Relaxed structures: Pmc21 InGaN2(100) [wurtzite (11-20)] on I-42d ZnGeP2(101)

2 cells of InGaN2(100) on 2 of ZnGeP2(101), with [001] along [010]; the film is strained by +2.5% and −0.3% in the plane and −0.8% along its normal. The learned potential PET-MAD placed the film on the substrate, for up to three pairs of terminations. DFT then relaxed up to 6 Å on each side of the interface, with the rest of the substrate held and the rest of the film rigid, and the same atoms of each slab alone.

The interface (28 Ga, 20 Ge, 28 In, 56 N, 40 P and 20 Zn atoms), relaxed in r2SCAN+rVV10:
192
Lattice="5.4322 0 0 0 11.9834 0 0 0 60.48" pbc="T T F"
P 1.011 7.605 6.712
Zn 2.644 6.194 7.159
Zn 2.305 9.184 7.869
P 1.198 11.241 8.042
P 4.215 4.929 8.114
Ge 0.012 6.86 8.681
P 1.332 2.78 9.117
Ge 2.424 0.824 9.162
P 4.071 8.677 9.318
Ge 2.743 4.485 9.903
Ge 5.394 10.492 9.89
P 1.361 6.287 10.518
P 4.113 0.335 10.585
Zn 0.044 2.201 11.082
Zn 2.695 8.111 11.142
P 4.055 3.945 11.748
P 1.313 9.929 11.729
Zn 0.005 5.746 12.335
Zn 2.692 11.718 12.382
P 1.358 1.569 12.97
P 4.074 7.561 12.97
Ge 2.716 3.365 13.555
Ge 0 9.356 13.555
P 1.381 5.17 14.16
P 4.097 11.162 14.16
Ge 0 0.984 14.765
Ge 2.716 6.976 14.765
P 4.074 2.78 15.35
P 1.358 8.772 15.35
Zn 0 4.596 15.976
Zn 2.716 10.588 15.976
P 1.335 0.41 16.581
P 4.051 6.402 16.581
Zn 2.716 2.216 17.186
Zn 0 8.207 17.186
P 1.358 4.032 17.811
P 4.074 10.024 17.811
Ge 2.716 5.827 18.396
Ge 0 11.819 18.396
P 4.097 1.641 19.002
P 1.381 7.633 19.002
Ge 0 3.447 19.607
Ge 2.716 9.439 19.607
P 4.074 5.242 20.192
P 1.358 11.234 20.192
Zn 2.716 1.067 20.818
Zn 0 7.058 20.818
P 1.335 2.873 21.423
P 4.051 8.864 21.423
Zn 2.716 4.678 22.028
Zn 0 10.67 22.028
P 4.074 0.503 22.654
P 1.358 6.494 22.654
Ge 0 2.298 23.238
Ge 2.716 8.29 23.238
P 4.097 4.104 23.844
P 1.381 10.095 23.844
Ge 0 5.909 24.449
Ge 2.716 11.901 24.449
P 1.358 1.713 25.034
P 4.074 7.705 25.034
Zn 2.687 3.555 25.613
Zn 0.021 9.484 25.68
P 1.381 5.394 26.219
P 4.056 11.305 26.257
Zn 5.415 1.145 26.847
Zn 2.767 7.149 27.016
P 4.145 3.023 27.353
P 1.272 8.929 27.601
Ge 0.037 4.852 28.008
Ge 2.65 10.753 28.019
P 1.386 0.599 28.676
P 4.087 6.475 28.937
Ge 2.776 2.443 29.084
Ge 0.026 8.324 29.549
P 1.506 4.262 29.715
P 3.847 10.172 29.891
Zn 0.168 11.537 30.379
Zn 4.978 4.623 31
P 3.934 2.46 31.104
In 2.811 11.33 32.039
In 0.708 1.782 32.087
In 2.579 5.729 32.129
In 5.379 7.756 32.162
N 2.924 1.725 32.25
N 0.687 11.597 32.267
N 0.461 5.668 32.379
N 3.276 7.68 32.355
N 3.423 4.545 33.812
N 0.771 8.85 33.824
N 3.52 10.482 33.827
N 0.745 2.9 33.9
Ga 5.37 4.689 33.946
Ga 2.713 8.656 33.866
Ga 0.032 10.634 33.854
Ga 2.699 2.791 33.998
In 5.422 1.708 35.508
N 3.248 1.764 35.546
In 2.69 5.685 35.506
In 5.408 7.741 35.493
N 0.537 11.588 35.515
In 2.714 11.624 35.473
N 0.512 5.627 35.566
N 3.238 7.781 35.568
Ga 2.676 2.742 37.171
N 0.727 2.856 37.17
N 3.444 4.543 37.172
Ga 5.392 4.657 37.171
Ga 2.676 8.734 37.171
N 0.727 8.847 37.17
N 3.444 10.534 37.172
Ga 5.392 10.648 37.171
In 5.407 1.726 38.827
N 3.231 1.792 38.829
N 0.515 5.607 38.827
In 2.692 5.672 38.829
In 5.407 7.718 38.827
N 3.231 7.784 38.829
N 0.515 11.598 38.827
In 2.692 11.663 38.829
Ga 2.676 2.742 40.486
N 0.727 2.856 40.485
N 3.444 4.543 40.487
Ga 5.392 4.657 40.486
Ga 2.676 8.734 40.486
N 0.727 8.847 40.485
N 3.444 10.534 40.487
Ga 5.392 10.648 40.486
In 5.407 1.726 42.142
N 3.231 1.792 42.144
N 0.515 5.607 42.142
In 2.692 5.672 42.144
In 5.407 7.718 42.142
N 3.231 7.784 42.144
N 0.515 11.598 42.142
In 2.692 11.663 42.144
Ga 2.676 2.742 43.801
N 0.727 2.856 43.8
N 3.444 4.543 43.801
Ga 5.392 4.657 43.8
Ga 2.676 8.734 43.801
N 0.727 8.847 43.8
N 3.444 10.534 43.801
Ga 5.392 10.648 43.8
In 5.407 1.726 45.457
N 3.231 1.792 45.459
N 0.515 5.607 45.457
In 2.692 5.672 45.459
In 5.407 7.718 45.457
N 3.231 7.784 45.459
N 0.515 11.598 45.457
In 2.692 11.663 45.459
Ga 2.676 2.742 47.116
N 0.727 2.856 47.115
N 3.444 4.543 47.116
Ga 5.392 4.657 47.115
Ga 2.676 8.734 47.116
N 0.727 8.847 47.115
N 3.444 10.534 47.116
Ga 5.392 10.648 47.115
In 5.407 1.726 48.772
N 3.231 1.792 48.774
N 0.515 5.607 48.772
In 2.692 5.672 48.774
In 5.407 7.718 48.772
N 3.231 7.784 48.774
N 0.515 11.598 48.772
In 2.692 11.663 48.774
N 0.724 2.837 50.442
Ga 2.675 2.763 50.389
N 3.442 4.564 50.445
Ga 5.392 4.637 50.389
N 0.724 8.828 50.442
Ga 2.675 8.755 50.389
N 3.442 10.555 50.445
Ga 5.392 10.629 50.389
N 3.255 1.801 52.052
N 0.538 5.601 52.052
N 3.255 7.793 52.052
N 0.538 11.593 52.052
In 5.427 1.692 52.16
In 2.711 5.708 52.163
In 5.427 7.684 52.16
In 2.711 11.7 52.163
Ga 2.6 2.979 53.437
Ga 5.316 4.42 53.436
Ga 2.6 8.971 53.437
Ga 5.316 10.412 53.436
N 0.797 2.844 53.757
N 3.514 4.554 53.76
N 0.797 8.836 53.757
N 3.514 10.546 53.76

The strained slab of Pmc21 InGaN2(100) [wurtzite (11-20)] alone (28 Ga, 28 In and 56 N atoms), relaxed in r2SCAN+rVV10:
112
Lattice="5.4322 0 0 0 11.9834 0 0 0 34.56" pbc="T T F"
N 2.764 2.557 6.536
N 0.049 4.702 6.536
N 2.765 8.548 6.536
N 0.049 10.693 6.536
In 0.7 2.715 6.61
In 3.417 4.544 6.61
In 0.7 8.705 6.609
In 3.417 10.535 6.61
N 5.271 1.46 8.101
Ga 3.323 1.599 8.115
Ga 0.607 5.659 8.116
N 2.555 5.798 8.101
N 5.271 7.452 8.101
Ga 3.323 7.591 8.115
Ga 0.607 11.651 8.115
N 2.555 11.79 8.1
N 2.784 2.538 9.809
In 0.602 2.598 9.793
N 0.068 4.72 9.81
In 3.318 4.66 9.793
N 2.783 8.53 9.809
In 0.602 8.589 9.793
N 0.068 10.711 9.81
In 3.318 10.652 9.792
N 5.28 1.477 11.447
Ga 3.333 1.591 11.446
Ga 0.616 5.668 11.447
N 2.565 5.781 11.446
N 5.28 7.468 11.447
Ga 3.333 7.582 11.446
Ga 0.616 11.66 11.447
N 2.565 11.773 11.446
N 2.777 2.541 13.103
In 0.6 2.606 13.105
N 0.062 4.718 13.105
In 3.317 4.652 13.103
N 2.777 8.532 13.103
In 0.6 8.597 13.105
In 3.317 10.644 13.103
N 0.062 10.71 13.105
N 5.28 1.477 14.762
Ga 3.333 1.591 14.761
Ga 0.616 5.668 14.761
N 2.565 5.781 14.761
N 5.28 7.468 14.762
Ga 3.333 7.582 14.761
Ga 0.616 11.66 14.761
N 2.565 11.773 14.761
N 2.777 2.541 16.418
In 0.6 2.606 16.42
N 0.062 4.718 16.42
In 3.317 4.652 16.418
N 2.777 8.532 16.418
In 0.6 8.597 16.42
In 3.317 10.644 16.418
N 0.062 10.71 16.42
N 5.28 1.477 18.077
Ga 3.333 1.591 18.076
Ga 0.616 5.668 18.076
N 2.565 5.781 18.076
N 5.28 7.468 18.077
Ga 3.333 7.582 18.076
Ga 0.616 11.66 18.076
N 2.565 11.773 18.076
N 2.777 2.541 19.733
In 0.6 2.606 19.735
N 0.062 4.718 19.735
In 3.317 4.652 19.733
N 2.777 8.532 19.733
In 0.6 8.597 19.735
In 3.317 10.644 19.733
N 0.062 10.71 19.735
N 5.28 1.477 21.392
Ga 3.333 1.591 21.391
Ga 0.616 5.668 21.391
N 2.565 5.781 21.39
N 5.28 7.468 21.392
Ga 3.333 7.582 21.391
Ga 0.616 11.66 21.391
N 2.565 11.773 21.39
N 2.777 2.541 23.048
In 0.6 2.606 23.049
N 0.062 4.718 23.05
In 3.317 4.652 23.048
N 2.777 8.532 23.048
In 0.6 8.597 23.049
In 3.317 10.644 23.048
N 0.062 10.71 23.05
N 5.283 1.498 24.721
Ga 3.333 1.571 24.665
Ga 0.617 5.689 24.665
N 2.568 5.763 24.718
N 5.283 7.489 24.721
Ga 3.333 7.563 24.665
Ga 0.617 11.681 24.665
N 2.568 11.754 24.718
N 2.754 2.535 26.327
N 0.037 4.727 26.328
N 2.754 8.527 26.327
N 0.037 10.719 26.328
In 0.581 2.642 26.439
In 3.298 4.618 26.436
In 0.581 8.634 26.439
In 3.298 10.61 26.436
Ga 3.409 1.354 27.712
Ga 0.692 5.905 27.713
Ga 3.409 7.346 27.712
Ga 0.692 11.897 27.713
N 5.211 1.488 28.036
N 2.495 5.77 28.032
N 5.211 7.48 28.036
N 2.495 11.762 28.032

The interface (28 Ga, 20 Ge, 28 In, 56 N, 40 P and 20 Zn atoms), relaxed in r2SCAN+rVV10:
192
Lattice="5.4322 0 0 0 11.9834 0 0 0 60.48" pbc="T T F"
P 2.007 6.754 6.921
Zn 2.531 9.034 7.648
P 1.406 11.154 7.698
Zn 4.591 2.889 7.808
P 3.673 5.382 7.838
Ge 2.895 1.027 8.336
Ge 0.174 6.795 8.499
P 1.255 2.698 9.048
P 4.349 8.726 9.042
Ge 0.152 10.628 9.618
Ge 2.549 4.549 9.757
P 4.056 0.311 10.279
P 1.301 6.333 10.455
Zn 2.799 8.162 10.849
Zn 5.399 2.097 10.93
P 4.012 3.922 11.49
P 1.373 9.944 11.51
Zn 2.731 11.73 12.12
Zn 5.36 5.715 12.187
P 1.358 1.569 12.751
P 4.074 7.561 12.751
Ge 2.716 3.365 13.336
Ge 0 9.356 13.336
P 1.381 5.17 13.941
P 4.097 11.162 13.941
Ge 0 0.984 14.546
Ge 2.716 6.976 14.546
P 4.074 2.78 15.131
P 1.358 8.772 15.131
Zn 0 4.596 15.757
Zn 2.716 10.588 15.757
P 1.335 0.41 16.362
P 4.051 6.402 16.362
Zn 2.716 2.216 16.967
Zn 0 8.207 16.967
P 1.358 4.032 17.593
P 4.074 10.024 17.593
Ge 2.716 5.827 18.178
Ge 0 11.819 18.178
P 4.097 1.641 18.783
P 1.381 7.633 18.783
Ge 0 3.447 19.388
Ge 2.716 9.439 19.388
P 4.074 5.242 19.973
P 1.358 11.234 19.973
Zn 2.716 1.067 20.599
Zn 0 7.058 20.599
P 1.335 2.873 21.204
P 4.051 8.864 21.204
Zn 2.716 4.678 21.809
Zn 0 10.67 21.809
P 4.074 0.503 22.435
P 1.358 6.494 22.435
Ge 0 2.298 23.02
Ge 2.716 8.29 23.02
P 4.097 4.104 23.625
P 1.381 10.095 23.625
Ge 0 5.909 24.23
Ge 2.716 11.901 24.23
P 1.358 1.713 24.815
P 4.074 7.705 24.815
Zn 5.409 9.512 25.408
Zn 2.71 3.559 25.47
P 4.062 11.343 25.989
P 1.292 5.344 26.134
Zn 5.427 1.136 26.634
Zn 2.775 7.098 26.687
P 1.37 8.914 27.171
P 4.142 2.968 27.261
Ge 2.668 10.73 27.704
Ge 0.029 4.743 28.057
P 1.332 0.507 28.45
P 4.124 6.657 28.607
Ge 2.738 2.315 28.962
Ge 0.219 8.374 29.122
P 4.037 10.098 29.408
P 1.492 4.065 29.771
Zn 3.155 7.844 30.416
Zn 0.326 11.596 30.364
P 3.583 1.491 30.967
In 0.435 2.607 31.841
In 3.19 4.62 31.927
In 0.617 8.626 31.946
In 3.347 10.765 31.954
N 2.694 2.417 32.14
N 2.767 8.609 32.13
N 0.124 10.73 32.102
N 5.23 4.583 32.276
N 2.462 5.789 33.578
N 5.247 7.492 33.578
N 5.285 1.466 33.665
Ga 0.504 5.65 33.656
Ga 3.294 7.57 33.674
Ga 0.636 11.678 33.724
N 2.58 11.752 33.693
Ga 3.342 1.554 33.814
In 0.577 2.638 35.298
In 3.298 4.689 35.271
N 2.77 8.508 35.33
In 0.593 8.575 35.293
In 3.329 10.612 35.338
N 0.071 10.692 35.344
N 2.76 2.57 35.358
N 0.037 4.746 35.371
N 5.282 1.483 36.975
Ga 3.335 1.597 36.974
Ga 0.618 5.674 36.974
N 2.567 5.788 36.973
N 5.282 7.475 36.975
Ga 3.335 7.589 36.974
Ga 0.618 11.666 36.974
N 2.567 11.78 36.973
N 2.78 2.547 38.631
In 0.603 2.612 38.632
N 0.064 4.724 38.633
In 3.319 4.659 38.631
N 2.78 8.539 38.631
In 0.603 8.604 38.632
N 0.064 10.716 38.633
In 3.319 10.65 38.631
N 5.282 1.483 40.29
Ga 3.335 1.597 40.289
Ga 0.618 5.674 40.289
N 2.567 5.788 40.288
N 5.282 7.475 40.29
Ga 3.335 7.589 40.289
Ga 0.618 11.666 40.289
N 2.567 11.78 40.288
N 2.78 2.547 41.946
In 0.603 2.612 41.947
N 0.064 4.724 41.947
In 3.319 4.659 41.946
N 2.78 8.539 41.946
In 0.603 8.604 41.947
N 0.064 10.716 41.947
In 3.319 10.65 41.946
N 5.282 1.483 43.605
Ga 3.335 1.597 43.604
Ga 0.618 5.674 43.604
N 2.567 5.788 43.603
N 5.282 7.475 43.605
Ga 3.335 7.589 43.604
Ga 0.618 11.666 43.604
N 2.567 11.78 43.603
N 2.78 2.547 45.261
In 0.603 2.612 45.262
N 0.064 4.724 45.262
In 3.319 4.659 45.261
N 2.78 8.539 45.261
In 0.603 8.604 45.262
N 0.064 10.716 45.262
In 3.319 10.65 45.261
N 5.282 1.483 46.92
Ga 3.335 1.597 46.919
Ga 0.618 5.674 46.919
N 2.567 5.788 46.918
N 5.282 7.475 46.92
Ga 3.335 7.589 46.919
Ga 0.618 11.666 46.919
N 2.567 11.78 46.918
N 2.78 2.547 48.575
In 0.603 2.612 48.577
N 0.064 4.724 48.577
In 3.319 4.659 48.576
N 2.78 8.539 48.575
In 0.603 8.604 48.577
N 0.064 10.716 48.577
In 3.319 10.65 48.576
N 5.285 1.504 50.249
Ga 3.335 1.578 50.193
Ga 0.62 5.695 50.192
N 2.57 5.769 50.246
N 5.285 7.496 50.249
Ga 3.335 7.57 50.193
Ga 0.62 11.687 50.192
N 2.57 11.761 50.246
N 2.757 2.542 51.855
N 0.04 4.733 51.856
N 2.757 8.533 51.855
N 0.04 10.725 51.856
In 0.583 2.649 51.966
In 3.3 4.625 51.964
In 0.583 8.64 51.966
In 3.3 10.616 51.964
Ga 3.411 1.361 53.24
Ga 0.695 5.911 53.24
Ga 3.411 7.352 53.24
Ga 0.695 11.903 53.24
N 5.213 1.494 53.563
N 2.498 5.777 53.56
N 5.213 7.486 53.563
N 2.498 11.768 53.56

The interface (28 Ga, 20 Ge, 28 In, 56 N, 40 P and 20 Zn atoms), relaxed in r2SCAN+rVV10:
192
Lattice="5.4322 0 0 0 11.9834 0 0 0 60.48" pbc="T T F"
P 2.007 6.754 7.032
Zn 2.531 9.034 7.759
P 1.406 11.154 7.808
Zn 4.591 2.889 7.918
P 3.673 5.382 7.949
Ge 2.895 1.027 8.447
Ge 0.174 6.795 8.609
P 1.255 2.698 9.159
P 4.349 8.726 9.153
Ge 0.152 10.628 9.729
Ge 2.549 4.549 9.868
P 4.056 0.311 10.389
P 1.301 6.333 10.565
Zn 5.399 2.097 11.04
Zn 2.799 8.162 10.96
P 4.012 3.922 11.6
P 1.373 9.944 11.621
Zn 2.731 11.73 12.23
Zn 5.36 5.715 12.298
P 1.358 1.569 12.861
P 4.074 7.561 12.861
Ge 2.716 3.365 13.446
Ge 0 9.356 13.446
P 1.381 5.17 14.051
P 4.097 11.162 14.051
Ge 0 0.984 14.657
Ge 2.716 6.976 14.657
P 4.074 2.78 15.242
P 1.358 8.772 15.242
Zn 0 4.596 15.867
Zn 2.716 10.588 15.867
P 1.335 0.41 16.472
P 4.051 6.402 16.472
Zn 2.716 2.216 17.078
Zn 0 8.207 17.078
P 1.358 4.032 17.703
P 4.074 10.024 17.703
Ge 2.716 5.827 18.288
Ge 0 11.819 18.288
P 4.097 1.641 18.893
P 1.381 7.633 18.893
Ge 0 3.447 19.499
Ge 2.716 9.439 19.499
P 4.074 5.242 20.084
P 1.358 11.234 20.084
Zn 2.716 1.067 20.709
Zn 0 7.058 20.709
P 1.335 2.873 21.314
P 4.051 8.864 21.314
Zn 2.716 4.678 21.92
Zn 0 10.67 21.92
P 4.074 0.503 22.545
P 1.358 6.494 22.545
Ge 0 2.298 23.13
Ge 2.716 8.29 23.13
P 4.097 4.104 23.735
P 1.381 10.095 23.735
Ge 0 5.909 24.341
Ge 2.716 11.901 24.341
P 1.358 1.713 24.926
P 4.074 7.705 24.926
Zn 2.697 3.558 25.516
Zn 0.011 9.492 25.585
P 1.359 5.359 26.165
P 4.041 11.288 26.168
Zn 5.412 1.128 26.72
Zn 2.68 7.212 26.761
P 4.144 3.015 27.266
P 1.23 8.923 27.542
Ge 0.044 4.773 28.005
Ge 2.646 10.695 27.954
P 1.447 0.614 28.484
P 4.197 6.669 28.489
Ge 2.743 2.497 28.991
Ge 0.054 8.335 29.582
P 3.88 10.125 29.835
P 1.298 4.082 29.871
Zn 2.688 6.008 30.023
Zn 5.313 11.965 29.997
P 3.987 1.937 30.856
N 2.846 1.009 31.924
N 2.668 6.869 31.874
N 5.383 5.435 32.041
Ga 0.771 7.123 31.964
N 0.127 11.437 32.03
Ga 3.637 11.178 32.059
Ga 0.912 1.144 32.199
Ga 3.609 5.294 32.372
In 3.54 8.115 33.449
In 0.837 4.255 33.533
In 0.87 10.181 33.546
N 0.286 8.113 33.602
N 3.041 10.222 33.627
N 0.365 2.146 33.733
In 3.625 2.158 33.653
N 2.979 4.199 33.771
N 2.828 7.04 35.209
Ga 0.867 7.125 35.25
N 2.851 0.982 35.264
Ga 0.906 1.103 35.32
Ga 3.599 5.246 35.342
N 0.108 5.331 35.279
Ga 3.624 11.175 35.284
N 0.134 11.299 35.255
N 0.331 2.072 36.921
In 3.586 2.137 36.922
In 0.871 4.184 36.921
N 3.047 4.249 36.923
N 0.331 8.064 36.921
In 3.586 8.129 36.922
In 0.871 10.175 36.921
N 3.047 10.241 36.923
N 2.834 1.008 38.58
Ga 0.886 1.122 38.579
Ga 3.602 5.199 38.579
N 0.118 5.313 38.579
N 2.834 7 38.58
Ga 0.886 7.114 38.579
Ga 3.602 11.191 38.579
N 0.118 11.305 38.579
N 0.331 2.072 40.236
In 3.586 2.137 40.238
In 0.871 4.184 40.236
N 3.047 4.249 40.238
N 0.331 8.064 40.236
In 3.586 8.129 40.238
In 0.871 10.175 40.236
N 3.047 10.241 40.238
N 2.834 1.008 41.895
Ga 0.886 1.122 41.894
Ga 3.602 5.199 41.894
N 0.118 5.313 41.893
N 2.834 7 41.895
Ga 0.886 7.114 41.894
Ga 3.602 11.191 41.894
N 0.118 11.305 41.893
N 0.331 2.072 43.551
In 3.586 2.137 43.552
In 0.871 4.184 43.551
N 3.047 4.249 43.553
N 0.331 8.064 43.551
In 3.586 8.129 43.552
In 0.871 10.175 43.551
N 3.047 10.241 43.553
N 2.834 1.008 45.21
Ga 0.886 1.122 45.209
Ga 3.602 5.199 45.209
N 0.118 5.313 45.208
N 2.834 7 45.21
Ga 0.886 7.114 45.209
Ga 3.602 11.191 45.209
N 0.118 11.305 45.208
N 0.331 2.072 46.866
In 3.586 2.137 46.867
In 0.871 4.184 46.866
N 3.047 4.249 46.868
N 0.331 8.064 46.866
In 3.586 8.129 46.867
In 0.871 10.175 46.866
N 3.047 10.241 46.868
N 2.834 1.008 48.525
Ga 0.886 1.122 48.524
Ga 3.602 5.199 48.524
N 0.118 5.313 48.523
N 2.834 7 48.525
Ga 0.886 7.114 48.524
Ga 3.602 11.191 48.524
N 0.118 11.305 48.523
N 0.34 2.068 50.17
In 3.592 2.132 50.169
In 0.876 4.189 50.168
N 3.057 4.254 50.172
N 0.34 8.06 50.17
In 3.592 8.124 50.169
In 0.876 10.181 50.168
N 3.057 10.246 50.172
N 2.824 1 51.869
Ga 0.877 1.126 51.859
Ga 3.593 5.197 51.859
N 0.107 5.324 51.866
N 2.824 6.991 51.869
Ga 0.877 7.118 51.859
Ga 3.593 11.188 51.859
N 0.107 11.316 51.866
In 3.691 2.27 53.338
In 0.977 4.052 53.333
In 3.691 8.261 53.338
In 0.977 10.043 53.333
N 0.312 2.075 53.444
N 3.028 4.247 53.446
N 0.312 8.067 53.444
N 3.028 10.239 53.446

The strained slab of Pmc21 InGaN2(100) [wurtzite (11-20)] alone (28 Ga, 28 In and 56 N atoms), relaxed in r2SCAN+rVV10:
112
Lattice="5.4322 0 0 0 11.9834 0 0 0 34.56" pbc="T T F"
N 2.765 1.028 6.529
N 0.048 5.308 6.529
N 2.765 7.02 6.529
N 0.048 11.299 6.529
Ga 0.964 0.89 6.85
Ga 3.68 5.445 6.851
Ga 0.964 6.882 6.85
Ga 3.68 11.437 6.851
In 3.562 2.18 8.125
In 0.846 4.156 8.124
In 3.562 8.171 8.125
In 0.846 10.147 8.124
N 0.297 2.073 8.236
N 3.013 4.263 8.237
N 0.297 8.064 8.236
N 3.013 10.255 8.237
N 2.829 1.034 9.844
N 0.113 5.302 9.843
N 2.829 7.025 9.844
N 0.113 11.294 9.843
Ga 0.879 1.108 9.892
Ga 3.595 5.228 9.893
Ga 0.879 7.1 9.892
Ga 3.595 11.219 9.893
N 0.323 2.079 11.511
In 3.578 2.144 11.512
In 0.862 4.191 11.511
N 3.039 4.257 11.512
N 0.323 8.071 11.511
In 3.578 8.136 11.512
In 0.862 10.183 11.511
N 3.039 10.248 11.512
N 2.825 1.016 13.17
Ga 0.878 1.129 13.169
Ga 3.594 5.207 13.169
N 0.11 5.32 13.168
N 2.825 7.007 13.17
Ga 0.878 7.121 13.169
Ga 3.594 11.198 13.169
N 0.11 11.312 13.168
N 0.323 2.079 14.826
In 3.578 2.144 14.827
In 0.862 4.191 14.826
N 3.039 4.257 14.827
N 0.323 8.071 14.826
In 3.578 8.136 14.827
In 0.862 10.183 14.826
N 3.039 10.248 14.827
N 2.825 1.016 16.485
Ga 0.878 1.129 16.484
Ga 3.594 5.207 16.484
N 0.11 5.32 16.483
N 2.825 7.007 16.485
Ga 0.878 7.121 16.484
Ga 3.594 11.198 16.484
N 0.11 11.312 16.483
N 0.323 2.079 18.14
In 3.578 2.144 18.142
In 0.862 4.191 18.141
N 3.039 4.257 18.142
N 0.323 8.071 18.14
In 3.578 8.136 18.142
In 0.862 10.183 18.141
N 3.039 10.248 18.142
N 2.825 1.016 19.8
Ga 0.878 1.129 19.799
Ga 3.594 5.207 19.799
N 0.11 5.32 19.798
N 2.825 7.007 19.8
Ga 0.878 7.121 19.799
Ga 3.594 11.198 19.799
N 0.11 11.312 19.798
N 0.323 2.079 21.456
In 3.578 2.144 21.457
In 0.862 4.191 21.456
N 3.039 4.257 21.457
N 0.323 8.071 21.456
In 3.578 8.136 21.457
In 0.862 10.183 21.456
N 3.039 10.248 21.457
N 2.825 1.016 23.115
Ga 0.878 1.129 23.114
Ga 3.594 5.207 23.114
N 0.11 5.32 23.113
N 2.825 7.007 23.115
Ga 0.878 7.121 23.114
Ga 3.594 11.198 23.114
N 0.11 11.312 23.113
N 0.332 2.076 24.76
In 3.584 2.14 24.759
In 0.868 4.196 24.757
N 3.049 4.261 24.761
N 0.332 8.068 24.76
In 3.584 8.131 24.759
In 0.868 10.188 24.757
N 3.049 10.253 24.761
Ga 0.869 1.133 26.449
Ga 3.585 5.204 26.449
Ga 0.869 7.125 26.449
Ga 3.585 11.195 26.449
N 2.816 1.007 26.459
N 0.099 5.331 26.456
N 2.816 6.999 26.459
N 0.099 11.323 26.456
In 3.683 2.277 27.927
In 0.969 4.059 27.923
In 3.683 8.269 27.927
In 0.969 10.051 27.923
N 0.304 2.083 28.034
N 3.02 4.255 28.036
N 0.304 8.075 28.034
N 3.02 10.246 28.036
